Relaxed point defects in MgAl6O10 (Cm)

Each is one defect in a periodic cell, named by the atoms that it adds and removes. Nearby atoms may have rearranged, and its site needn't be the most stable one. Unless it was free, the lattice is the bulk crystal's, which may come from another functional.

One interstitial Mg atom (Al72Mg13O120), relaxed in r2SCAN with the lattice free:
205
Lattice="-9.8149 0 -0.0195 -4.9074 8.5161 -0.0098 3.379 0 -22.9352" pbc="T T T"
O -4.624 0.001 -22.243
O -2.419 1.275 -22.239
O -7.326 1.565 -22.249
O 0.283 2.839 -22.232
O -7.326 4.114 -22.249
O -2.419 4.403 -22.239
O -4.624 5.678 -22.243
O -2.418 6.952 -22.239
O -7.325 7.243 -22.249
O 0.119 0 -22.128
O -4.789 2.839 -22.138
O -9.696 5.679 -22.147
Al -1.523 0.001 -21.176
Al -3.972 1.417 -21.183
Al 0.936 1.423 -21.171
Al -6.432 2.839 -21.187
Al -8.879 4.256 -21.19
Al -3.972 4.262 -21.183
Al -1.523 5.678 -21.176
Al -8.879 7.101 -21.192
Al -3.971 7.094 -21.182
O -3.158 0.001 -20.169
O -8.065 2.839 -20.175
O -3.158 5.678 -20.169
O -0.614 1.263 -20.021
O -5.522 1.575 -20.033
O -3.337 2.839 -20.027
O -5.522 4.104 -20.033
O -0.614 4.416 -20.021
O -8.24 5.68 -20.038
O -10.428 6.943 -20.039
O -5.521 7.252 -20.029
O -3.333 8.514 -20.028
Mg -6.428 0.001 -19.422
Mg -1.52 2.839 -19.421
Mg -6.428 5.678 -19.422
Al -4.799 2.839 -18.861
Al -9.698 5.68 -18.866
Al 0.117 -0.001 -18.847
Mg -8.07 2.839 -18.262
Mg -3.162 5.68 -18.261
Mg -8.07 8.515 -18.271
O -4.074 1.574 -17.554
O -6.248 2.839 -17.562
O -4.074 4.105 -17.554
O -8.974 4.423 -17.564
O -8.974 6.94 -17.558
O -1.347 0.003 -17.547
O 0.841 1.256 -17.545
O -1.347 5.676 -17.547
O -4.067 7.255 -17.548
O -1.535 2.839 -17.416
O -6.419 5.684 -17.417
O -11.326 8.511 -17.427
Al 1.742 0.003 -16.47
Al -5.616 1.428 -16.501
Al -0.703 1.411 -16.499
Al -3.183 2.839 -16.509
Al -5.616 4.25 -16.501
Al -0.703 4.268 -16.499
Al -8.073 5.676 -16.49
Al -10.519 7.084 -16.51
Al -5.612 7.111 -16.5
O -7.182 1.312 -15.375
O -2.326 1.506 -15.367
O -4.795 2.839 -15.407
O -0.031 2.839 -15.353
O -2.326 4.173 -15.367
O -7.182 4.367 -15.375
O -9.714 5.686 -15.409
O -7.211 7.012 -15.388
O -2.303 7.183 -15.379
O -9.781 8.508 -15.357
O -4.806 8.509 -15.4
O -4.873 5.687 -15.348
Al -8.054 2.839 -14.705
Al -3.143 5.696 -14.7
Al -8.051 8.499 -14.71
Al -1.545 2.839 -14.155
Al -6.339 5.689 -14.082
Al -11.247 8.506 -14.091
Al -4.877 2.839 -13.574
Al -9.749 5.677 -13.566
Al 0.066 0.002 -13.546
O -5.778 1.412 -13.088
O -5.778 4.266 -13.088
O -10.693 7.089 -13.104
O -5.786 7.106 -13.094
O -3.065 0.005 -12.966
O -0.865 1.486 -13.047
O -3.124 2.839 -13.024
O -0.865 4.192 -13.047
O -7.981 5.681 -13.014
O -3.065 5.674 -12.966
O -3.074 8.514 -13.005
O -7.999 2.839 -12.901
Al -2.484 1.386 -11.881
Mg 0.072 2.839 -11.87
Al -2.484 4.293 -11.881
Al -7.284 7.1 -11.873
Al -2.376 7.095 -11.863
Al -7.179 1.384 -11.85
Al -7.179 4.295 -11.85
O -1.66 0.012 -10.78
O -6.537 2.839 -10.758
O -1.653 2.839 -10.83
O -11.475 5.667 -10.8
O -6.606 5.681 -10.787
O -11.514 8.513 -10.797
O -3.895 1.421 -10.704
O -8.822 1.473 -10.745
O -8.822 4.206 -10.745
O -3.895 4.258 -10.704
O -8.793 7.104 -10.728
O -3.885 7.091 -10.718
Al -4.791 2.839 -10.167
Al -9.719 5.701 -10.211
Al -4.812 8.494 -10.201
Al -3.34 5.686 -9.665
Al -8.248 8.509 -9.675
Al -8.151 2.839 -9.6
Al -1.647 2.839 -9.008
Al -6.546 5.695 -9.022
Al -11.454 8.5 -9.032
O -2.502 1.298 -8.453
O -7.396 1.539 -8.454
O -9.678 2.839 -8.492
O -7.396 4.139 -8.454
O -2.502 4.381 -8.453
O -4.785 5.68 -8.472
O -12.313 6.962 -8.465
O -7.405 7.233 -8.456
O -9.692 8.515 -8.481
O 0.028 0.002 -8.379
O -4.885 2.839 -8.363
O -9.787 5.677 -8.399
Al -1.591 0.002 -7.259
Al -11.406 5.677 -7.279
Al -8.993 7.069 -7.251
Al -8.996 1.386 -7.244
Al -4.083 1.449 -7.235
Al -6.484 2.839 -7.23
Al -4.083 4.23 -7.235
Al -8.996 4.293 -7.244
Al -4.085 7.126 -7.241
O -8.152 -0.001 -6.418
O -5.707 1.413 -6.402
O -0.805 1.423 -6.407
O -3.245 2.839 -6.402
O -10.62 4.256 -6.427
O -5.707 4.266 -6.402
O -8.152 5.68 -6.418
O -10.618 7.095 -6.426
O -5.71 7.1 -6.416
O -3.262 0.002 -6.298
O -8.167 2.839 -6.307
O -3.262 5.677 -6.298
Al -1.615 2.839 -5.721
Al -6.521 5.685 -5.73
Al -11.429 8.51 -5.74
Al -3.256 0.001 -4.418
Al -8.164 2.839 -4.424
Al -3.256 5.678 -4.418
O -6.527 5.68 -3.957
O -11.434 8.515 -3.967
O -8.984 1.414 -3.862
O -4.076 1.425 -3.85
O -6.523 2.839 -3.855
O -1.618 2.839 -3.948
O -8.984 4.265 -3.862
O -4.076 4.254 -3.85
O -11.43 5.678 -3.864
O -8.984 7.093 -3.861
O -4.076 7.102 -3.851
O -1.616 0.001 -3.844
Al -8.195 0 -2.929
Al -5.696 1.446 -2.924
Al -0.789 1.393 -2.913
Al -3.288 2.839 -2.919
Al -5.696 4.233 -2.924
Al -10.604 4.286 -2.933
Al -8.195 5.679 -2.929
Al -10.604 7.071 -2.933
Al -5.696 7.124 -2.923
O 0.012 0.001 -1.919
O -4.896 2.839 -1.929
O -9.803 5.678 -1.939
O -5.095 0.001 -1.77
O -7.249 1.245 -1.773
O -2.341 1.596 -1.763
O -10.002 2.839 -1.78
O -2.341 4.083 -1.763
O -7.249 4.434 -1.773
O -5.095 5.678 -1.77
O -7.249 6.922 -1.772
O -12.156 7.273 -1.782
Mg -3.258 0.001 -1.192
Mg -8.165 2.839 -1.202
Mg -3.258 5.678 -1.192
Al -6.532 0.001 -0.591
Al -1.624 2.839 -0.581
Al -6.532 5.678 -0.591
Mg -9.805 0.001 -0.026
Mg -4.897 2.839 -0.017
Mg -9.805 5.678 -0.026
